Relaxed point defects in ScHo2Ir2Si3 (Cmcm)

Each is one defect in a periodic cell, named by the atoms that it adds and removes. Nearby atoms may have rearranged, and its site needn't be the most stable one. Unless it was free, the lattice is the bulk crystal's, which may come from another functional.

One Ho vacancy (Ho19Ir20Sc10Si30), relaxed in r2SCAN:
79
Lattice="0 -10.5757 0 -10.3477 5.2878 0 0 0 -13.2038" pbc="T T T"
Si 0 -9.371 -12.722
Si -2.032 -4.107 -12.668
Si -8.315 1.18 -12.668
Si -6.218 -4.078 -12.642
Si -4.13 1.209 -12.642
Ir -2.071 -8.32 -12.074
Ir -4.115 -3.051 -12.107
Ir -8.277 -3.032 -12.074
Ir 0 -2.994 -12.133
Ir -6.233 2.237 -12.107
Ho -8.274 -6.069 -11.64
Ho -4.191 -6.078 -11.648
Ho -6.156 -0.79 -11.648
Ho -2.074 -0.781 -11.64
Sc 0 -8.804 -10.002
Si -6.234 -7.142 -9.888
Si -2.071 -7.003 -9.943
Sc -2.021 -3.707 -9.918
Sc -6.255 -3.626 -9.876
Si -4.114 -1.854 -9.888
Si 0 -1.829 -9.904
Si -8.277 -1.715 -9.943
Sc -8.326 1.581 -9.918
Sc -4.092 1.662 -9.876
Ho -8.291 -6.075 -8.159
Ho -4.133 -6.068 -8.169
Ho 0 -6.063 -8.165
Ho -6.215 -0.78 -8.169
Ho -2.056 -0.787 -8.159
Ir -2.08 -8.3 -7.707
Ir -8.267 -3.012 -7.707
Ir -4.142 -3.03 -7.679
Ir 0 -3.031 -7.691
Ir -6.206 2.258 -7.679
Si 0 -9.365 -7.195
Si -2.071 -4.109 -7.154
Si -8.276 1.179 -7.154
Si -6.209 -4.105 -7.141
Si -4.139 1.182 -7.141
Si -6.215 -6.465 -6.057
Si -4.133 -1.177 -6.057
Si -2.069 -6.474 -6.042
Si -8.279 -1.187 -6.042
Si 0 -1.177 -6.049
Ir 0 -7.555 -5.516
Ir -4.144 -7.545 -5.511
Ir -6.203 -2.257 -5.511
Ir -2.066 -2.268 -5.508
Ir -8.282 3.02 -5.508
Ho -8.286 -4.493 -5.061
Ho -2.062 0.795 -5.061
Ho -4.134 -4.506 -5.038
Ho 0 -4.507 -5.039
Ho -6.214 0.782 -5.038
Si 0 -8.769 -3.31
Sc -6.213 -6.923 -3.303
Sc -2.069 -6.922 -3.273
Si -6.206 -3.481 -3.299
Si -2.063 -3.492 -3.287
Sc -8.279 -1.634 -3.273
Sc -4.135 -1.635 -3.303
Sc 0 -1.64 -3.298
Si -8.284 1.796 -3.287
Si -4.142 1.807 -3.299
Ho -8.264 -4.502 -1.556
Ho -2.083 0.786 -1.556
Ho -4.13 -4.513 -1.53
Ho 0 -4.532 -1.493
Ho -6.218 0.775 -1.53
Ir 0 -7.56 -1.153
Ir -4.117 -7.528 -1.094
Ir -2.073 -2.256 -1.087
Ir -6.231 -2.24 -1.094
Ir -8.275 3.032 -1.087
Si -6.21 -6.482 -0.547
Si -2.012 -6.484 -0.451
Si -8.336 -1.196 -0.451
Si -4.138 -1.195 -0.547
Si 0 -1.175 -0.542

One Sc vacancy (Ho20Ir20Sc9Si30), relaxed in r2SCAN:
79
Lattice="0 -10.5757 0 -10.3477 5.2878 0 0 0 -13.2038" pbc="T T T"
Si -6.181 -4.122 -12.668
Si -2.055 -4.118 -12.654
Si -8.292 1.17 -12.654
Si -4.166 1.166 -12.668
Si 0 -9.27 -12.496
Ir -2.121 -8.294 -12.185
Ir -8.227 -3.006 -12.185
Ir -4.119 -3.032 -12.093
Ir 0 -3.039 -12.122
Ir -6.228 2.256 -12.093
Ho 0 -6.172 -11.623
Ho -4.109 -6.103 -11.643
Ho -8.324 -6.026 -11.626
Ho -6.239 -0.815 -11.643
Ho -2.024 -0.738 -11.626
Si -2.016 -7.33 -9.903
Si -6.223 -7.027 -9.903
Sc -6.102 -3.671 -9.903
Sc -2.126 -3.626 -9.903
Si -8.332 -2.042 -9.903
Si 0 -1.904 -9.903
Si -4.124 -1.739 -9.903
Sc -4.246 1.617 -9.903
Sc -8.221 1.662 -9.903
Ho 0 -6.172 -8.183
Ho -4.109 -6.103 -8.163
Ho -8.324 -6.026 -8.18
Ho -6.239 -0.815 -8.163
Ho -2.024 -0.738 -8.18
Ir -4.119 -3.032 -7.713
Ir 0 -3.039 -7.684
Ir -6.228 2.256 -7.713
Ir -2.121 -8.294 -7.621
Ir -8.227 -3.006 -7.621
Si 0 -9.27 -7.31
Si -2.055 -4.118 -7.152
Si -8.292 1.17 -7.152
Si -6.181 -4.122 -7.138
Si -4.166 1.166 -7.138
Si -6.207 -6.474 -6.075
Si -4.141 -1.186 -6.075
Si 0 -1.209 -6.062
Si -2.067 -6.455 -6.03
Si -8.281 -1.167 -6.03
Ir 0 -7.56 -5.513
Ir -4.147 -7.55 -5.498
Ir -6.2 -2.262 -5.498
Ir -2.073 -2.258 -5.524
Ir -8.275 3.03 -5.524
Ho -8.298 -4.511 -5.06
Ho -2.05 0.777 -5.06
Ho -4.125 -4.504 -5.05
Ho 0 -4.498 -5.036
Ho -6.223 0.784 -5.05
Si 0 -8.782 -3.301
Sc -6.194 -6.915 -3.301
Sc -2.082 -6.94 -3.301
Si -6.207 -3.511 -3.301
Si -2.068 -3.457 -3.301
Sc -8.265 -1.653 -3.301
Sc -4.153 -1.627 -3.301
Sc 0 -1.609 -3.301
Si -8.28 1.831 -3.301
Si -4.141 1.777 -3.301
Ho -4.125 -4.504 -1.552
Ho 0 -4.498 -1.566
Ho -6.223 0.784 -1.552
Ho -8.298 -4.511 -1.542
Ho -2.05 0.777 -1.542
Ir 0 -7.56 -1.089
Ir -4.147 -7.55 -1.104
Ir -6.2 -2.262 -1.104
Ir -2.073 -2.258 -1.078
Ir -8.275 3.03 -1.078
Si -2.067 -6.455 -0.571
Si -8.281 -1.167 -0.571
Si -6.207 -6.474 -0.527
Si -4.141 -1.186 -0.527
Si 0 -1.209 -0.54

One Ir vacancy (Ho20Ir19Sc10Si30), relaxed in r2SCAN:
79
Lattice="0 -10.5757 0 -10.3477 5.2878 0 0 0 -13.2038" pbc="T T T"
Si -6.21 -4.1 -12.657
Si -4.138 1.188 -12.657
Si 0 -9.381 -12.624
Si -2.069 -4.099 -12.645
Si -8.279 1.189 -12.645
Ir -2.074 -8.305 -12.118
Ir -8.274 -3.017 -12.118
Ir -4.14 -3.019 -12.11
Ir 0 -3.021 -12.117
Ir -6.207 2.269 -12.11
Ho -8.288 -6.068 -11.649
Ho -4.141 -6.064 -11.649
Ho 0 -6.071 -11.622
Ho -6.207 -0.776 -11.649
Ho -2.059 -0.78 -11.649
Sc 0 -8.95 -9.862
Si -6.213 -7.07 -9.909
Si -2.084 -7.101 -9.905
Sc -6.179 -3.65 -9.915
Sc -2.077 -3.651 -9.891
Si -8.264 -1.814 -9.905
Si -4.135 -1.782 -9.909
Si 0 -1.823 -9.902
Sc -8.271 1.637 -9.891
Sc -4.169 1.637 -9.915
Ho -8.288 -6.063 -8.162
Ho -2.059 -0.776 -8.162
Ho 0 -6.154 -8.085
Ho -4.127 -6.093 -8.13
Ho -6.22 -0.805 -8.13
Ir -2.093 -8.338 -7.725
Ir -8.254 -3.05 -7.725
Ir 0 -3.08 -7.706
Ir -4.12 -3.043 -7.723
Ir -6.227 2.245 -7.723
Si 0 -9.382 -7.146
Si -6.194 -4.099 -7.15
Si -2.059 -4.123 -7.131
Si -8.288 1.164 -7.131
Si -4.153 1.189 -7.15
Si -6.213 -6.495 -6.058
Si -4.134 -1.207 -6.058
Si 0 -1.148 -6.101
Si -2.008 -6.506 -6.047
Si -8.34 -1.218 -6.047
Ir -4.105 -7.552 -5.477
Ir -6.242 -2.264 -5.477
Ir -2.052 -2.264 -5.516
Ir -8.295 3.024 -5.516
Ho -8.331 -4.45 -5.053
Ho -4.136 -4.502 -5.067
Ho -6.212 0.786 -5.067
Ho -2.017 0.838 -5.053
Ho 0 -4.569 -5.032
Sc -6.183 -6.918 -3.3
Sc -2.18 -6.91 -3.259
Si -6.198 -3.535 -3.3
Si -2.069 -3.476 -3.3
Sc -8.168 -1.622 -3.259
Sc -4.164 -1.63 -3.3
Sc 0 -1.649 -3.335
Si -8.279 1.812 -3.3
Si -4.15 1.753 -3.3
Si 0 -8.723 -3.232
Ho -8.287 -4.499 -1.551
Ho 0 -4.503 -1.556
Ho -2.06 0.789 -1.551
Ho -4.13 -4.493 -1.542
Ho -6.217 0.795 -1.542
Ir -4.138 -7.534 -1.097
Ir -2.072 -2.254 -1.092
Ir -6.21 -2.246 -1.097
Ir -8.276 3.034 -1.092
Ir 0 -7.529 -1.047
Si 0 -1.19 -0.564
Si -6.209 -6.463 -0.546
Si -2.068 -6.45 -0.527
Si -8.28 -1.162 -0.527
Si -4.138 -1.176 -0.546

One Si vacancy (Ho20Ir20Sc10Si29), relaxed in r2SCAN:
79
Lattice="0 -10.5757 0 -10.3477 5.2878 0 0 0 -13.2038" pbc="T T T"
Si -6.207 -4.106 -12.679
Si -2.07 -4.115 -12.651
Si -8.278 1.173 -12.651
Si -4.141 1.182 -12.679
Ir -4.136 -3.044 -12.11
Ir 0 -3.037 -12.107
Ir -6.212 2.244 -12.11
Ir -2.151 -8.363 -11.919
Ir -8.197 -3.075 -11.919
Ho -8.286 -6.081 -11.671
Ho -4.121 -6.091 -11.652
Ho 0 -6.09 -11.681
Ho -6.226 -0.803 -11.652
Ho -2.062 -0.793 -11.671
Sc 0 -8.934 -10.105
Si -6.204 -7.101 -9.903
Sc -2.083 -3.659 -9.888
Sc -6.25 -3.635 -9.905
Si -4.143 -1.813 -9.903
Si 0 -1.828 -9.906
Sc -8.265 1.629 -9.888
Sc -4.097 1.653 -9.905
Si -2.046 -7.047 -9.83
Si -8.302 -1.76 -9.83
Ho -8.277 -6.056 -8.186
Ho -2.07 -0.768 -8.186
Ho -4.158 -6.066 -8.145
Ho 0 -6.058 -8.131
Ho -6.19 -0.778 -8.145
Ir -2.08 -8.289 -7.66
Ir -8.268 -3.001 -7.66
Ir -4.13 -3.024 -7.691
Ir 0 -3.017 -7.692
Ir -6.218 2.264 -7.691
Si 0 -9.365 -7.245
Si -6.205 -4.1 -7.162
Si -4.142 1.188 -7.162
Si -2.067 -4.105 -7.146
Si -8.28 1.183 -7.146
Si -6.213 -6.474 -6.053
Si -4.135 -1.186 -6.053
Si 0 -1.174 -6.078
Si -2.073 -6.469 -6.038
Si -8.274 -1.181 -6.038
Ir 0 -7.57 -5.558
Ir -4.146 -7.556 -5.503
Ir -6.202 -2.269 -5.503
Ir -2.062 -2.262 -5.52
Ir -8.286 3.026 -5.52
Ho -8.277 -4.514 -5.064
Ho -2.071 0.774 -5.064
Ho -4.149 -4.505 -5.047
Ho 0 -4.518 -5.035
Ho -6.199 0.782 -5.047
Si 0 -8.754 -3.379
Sc -6.204 -6.917 -3.299
Sc -2.084 -6.927 -3.3
Si -6.226 -3.518 -3.29
Si -2.077 -3.481 -3.319
Sc -8.264 -1.639 -3.3
Sc -4.144 -1.629 -3.299
Sc 0 -1.628 -3.342
Si -8.27 1.807 -3.319
Si -4.122 1.77 -3.29
Ho 0 -4.499 -1.563
Ho -4.137 -4.524 -1.549
Ho -6.21 0.763 -1.549
Ir 0 -7.333 -1.37
Ho -8.421 -4.408 -1.425
Ho -1.927 0.88 -1.425
Ir -4.175 -7.537 -1.128
Ir -2.088 -2.304 -1.101
Ir -6.173 -2.249 -1.128
Ir -8.26 2.983 -1.101
Si 0 -1.263 -0.61
Si -2.065 -6.614 -0.477
Si -6.235 -6.471 -0.535
Si -8.283 -1.326 -0.477
Si -4.113 -1.183 -0.535
